Relaxed structures from a DFT study of C2H2 adsorbed on bare Cu(111)

They can include metastable forms and reference structures, such as a clean host or a free molecule. Learned potentials proposed many of the starting structures, and made any amorphous part.

A slab (C2Cu64H2), relaxed in rev-vdW-DF2 with the first 32 atoms held:
68
Lattice="10.204 0 0 -5.102 8.8369 0 0 0 27.3591" pbc="T T F"
Cu 0 1.473 5.066
Cu 2.551 1.473 5.066
Cu 5.102 1.473 5.066
Cu 7.653 1.473 5.066
Cu -1.276 3.682 5.066
Cu 1.276 3.682 5.066
Cu 3.826 3.682 5.066
Cu 6.378 3.682 5.066
Cu -2.551 5.891 5.066
Cu 0 5.891 5.066
Cu 2.551 5.891 5.066
Cu 5.102 5.891 5.066
Cu -3.826 8.1 5.066
Cu -1.276 8.1 5.066
Cu 1.276 8.1 5.066
Cu 3.826 8.1 5.066
Cu 1.276 0.737 7.15
Cu 3.826 0.737 7.15
Cu 6.378 0.737 7.15
Cu 8.928 0.737 7.15
Cu 0 2.946 7.15
Cu 2.551 2.946 7.15
Cu 5.102 2.946 7.15
Cu 7.653 2.946 7.15
Cu -1.276 5.155 7.15
Cu 1.276 5.155 7.15
Cu 3.826 5.155 7.15
Cu 6.378 5.155 7.15
Cu -2.551 7.364 7.15
Cu 0 7.364 7.15
Cu 2.552 7.364 7.15
Cu 5.102 7.364 7.15
Cu 2.53 0.004 9.234
Cu 7.611 0.011 9.232
Cu 10.172 0.031 9.193
Cu 1.241 2.233 9.203
Cu 3.813 2.201 9.23
Cu 6.333 2.212 9.235
Cu 8.895 2.234 9.2
Cu 2.518 4.426 9.209
Cu 5.071 4.425 9.221
Cu 7.624 4.432 9.209
Cu -0.038 4.469 9.241
Cu 3.8 6.642 9.215
Cu 6.343 6.64 9.215
Cu -1.308 6.657 9.234
Cu 1.247 6.654 9.224
Cu -0.027 8.834 9.223
Cu -0.047 1.512 11.273
Cu 2.469 1.519 11.264
Cu 7.646 1.519 11.26
Cu -1.316 3.716 11.267
Cu 1.23 3.719 11.268
Cu 3.792 3.682 11.269
Cu 6.332 3.69 11.271
Cu -2.625 5.889 11.256
Cu 2.547 5.885 11.255
Cu 5.065 5.893 11.289
Cu -0.051 5.963 11.344
Cu -3.917 8.121 11.26
Cu 3.834 8.118 11.259
Cu 5.072 1.438 11.355
Cu -1.456 8.133 11.366
Cu 1.371 8.119 11.353
C -0.026 7.424 12.755
C -0.047 8.801 12.759
H 5.057 0.523 13.705
H -0.019 6.86 13.698

A slab (C2Cu64H2), relaxed in vdW-DF2 with the first 32 atoms held:
68
Lattice="10.6168 0 0 -5.3084 9.1944 0 0 0 28.4661" pbc="T T F"
Cu 0 1.533 5.271
Cu 2.655 1.533 5.271
Cu 5.308 1.533 5.271
Cu 7.963 1.533 5.271
Cu -1.327 3.831 5.271
Cu 1.327 3.831 5.271
Cu 3.981 3.831 5.271
Cu 6.636 3.831 5.271
Cu -2.655 6.13 5.271
Cu 0 6.13 5.271
Cu 2.655 6.13 5.271
Cu 5.308 6.13 5.271
Cu -3.981 8.428 5.271
Cu -1.327 8.428 5.271
Cu 1.327 8.428 5.271
Cu 3.981 8.428 5.271
Cu 1.327 0.766 7.439
Cu 3.981 0.766 7.439
Cu 6.636 0.766 7.439
Cu 9.289 0.766 7.439
Cu 0 3.065 7.439
Cu 2.655 3.065 7.439
Cu 5.308 3.065 7.439
Cu 7.963 3.065 7.439
Cu -1.327 5.363 7.439
Cu 1.327 5.363 7.439
Cu 3.981 5.363 7.439
Cu 6.636 5.363 7.439
Cu -2.655 7.662 7.439
Cu 0 7.662 7.439
Cu 2.655 7.662 7.439
Cu 5.308 7.662 7.439
Cu 7.92 0.005 9.614
Cu 10.591 0.034 9.552
Cu 1.296 2.326 9.563
Cu 3.984 2.279 9.61
Cu 6.593 2.291 9.616
Cu 9.264 2.325 9.561
Cu 2.628 4.597 9.574
Cu 5.286 4.598 9.589
Cu 7.939 4.608 9.575
Cu -0.033 4.667 9.625
Cu -1.352 6.929 9.618
Cu 1.305 6.923 9.606
Cu 3.967 6.907 9.578
Cu 6.604 6.904 9.58
Cu -2.66 9.193 9.616
Cu -0.018 9.182 9.59
Cu -0.037 1.579 11.731
Cu 2.559 1.592 11.715
Cu 7.988 1.587 11.713
Cu 3.964 3.809 11.729
Cu 6.595 3.819 11.728
Cu -1.352 3.875 11.723
Cu 1.29 3.88 11.727
Cu -2.735 6.112 11.702
Cu 2.686 6.103 11.701
Cu -4.082 8.446 11.712
Cu 4.021 8.438 11.712
Cu 5.299 1.452 11.834
Cu 5.285 6.115 11.75
Cu -0.047 6.231 11.831
Cu 1.512 8.437 11.848
Cu -1.579 8.466 11.872
C -0.017 7.749 13.255
C -0.035 9.118 13.259
H 5.279 0.47 14.204
H -0.01 7.2 14.199

A slab (C2Cu64H2), relaxed in RPBE with the first 32 atoms held:
68
Lattice="10.3882 0 0 -5.1941 8.9965 0 0 0 27.8532" pbc="T T F"
Cu 0 1.5 5.158
Cu 2.598 1.5 5.158
Cu 5.194 1.5 5.158
Cu 7.792 1.5 5.158
Cu -1.299 3.749 5.158
Cu 1.299 3.749 5.158
Cu 3.895 3.749 5.158
Cu 6.493 3.749 5.158
Cu -2.598 5.998 5.158
Cu 0 5.998 5.158
Cu 2.598 5.998 5.158
Cu 5.194 5.998 5.158
Cu -3.895 8.247 5.158
Cu -1.299 8.247 5.158
Cu 1.299 8.247 5.158
Cu 3.895 8.247 5.158
Cu 1.299 0.75 7.279
Cu 3.895 0.75 7.279
Cu 6.493 0.75 7.279
Cu 9.089 0.75 7.279
Cu 0 2.999 7.279
Cu 2.598 2.999 7.279
Cu 5.194 2.999 7.279
Cu 7.792 2.999 7.279
Cu -1.299 5.248 7.279
Cu 1.299 5.248 7.279
Cu 3.895 5.248 7.279
Cu 6.493 5.248 7.279
Cu -2.598 7.497 7.279
Cu 0 7.497 7.279
Cu 2.598 7.497 7.279
Cu 5.194 7.497 7.279
Cu 2.578 0.003 9.403
Cu 7.743 0.01 9.401
Cu 10.354 0.033 9.355
Cu 3.883 2.239 9.398
Cu 1.262 2.274 9.366
Cu 6.444 2.251 9.402
Cu 9.054 2.275 9.363
Cu 2.562 4.506 9.372
Cu 5.162 4.505 9.384
Cu 7.76 4.513 9.372
Cu -0.04 4.556 9.41
Cu -1.333 6.779 9.401
Cu 1.268 6.776 9.391
Cu 3.867 6.763 9.377
Cu 6.456 6.76 9.377
Cu -0.028 8.993 9.384
Cu -2.676 5.996 11.449
Cu 2.594 5.991 11.447
Cu -0.05 1.54 11.466
Cu 2.51 1.547 11.458
Cu 7.785 1.546 11.455
Cu 3.86 3.747 11.464
Cu -1.342 3.785 11.462
Cu 1.25 3.789 11.463
Cu 6.444 3.755 11.466
Cu 5.155 5.998 11.482
Cu -3.99 8.267 11.453
Cu 3.902 8.265 11.451
Cu 5.164 1.448 11.567
Cu -0.055 6.087 11.558
Cu -1.483 8.28 11.583
Cu 1.394 8.265 11.57
C -0.027 7.568 12.979
C -0.051 8.951 12.982
H 5.142 0.509 13.931
H -0.017 7.01 13.926
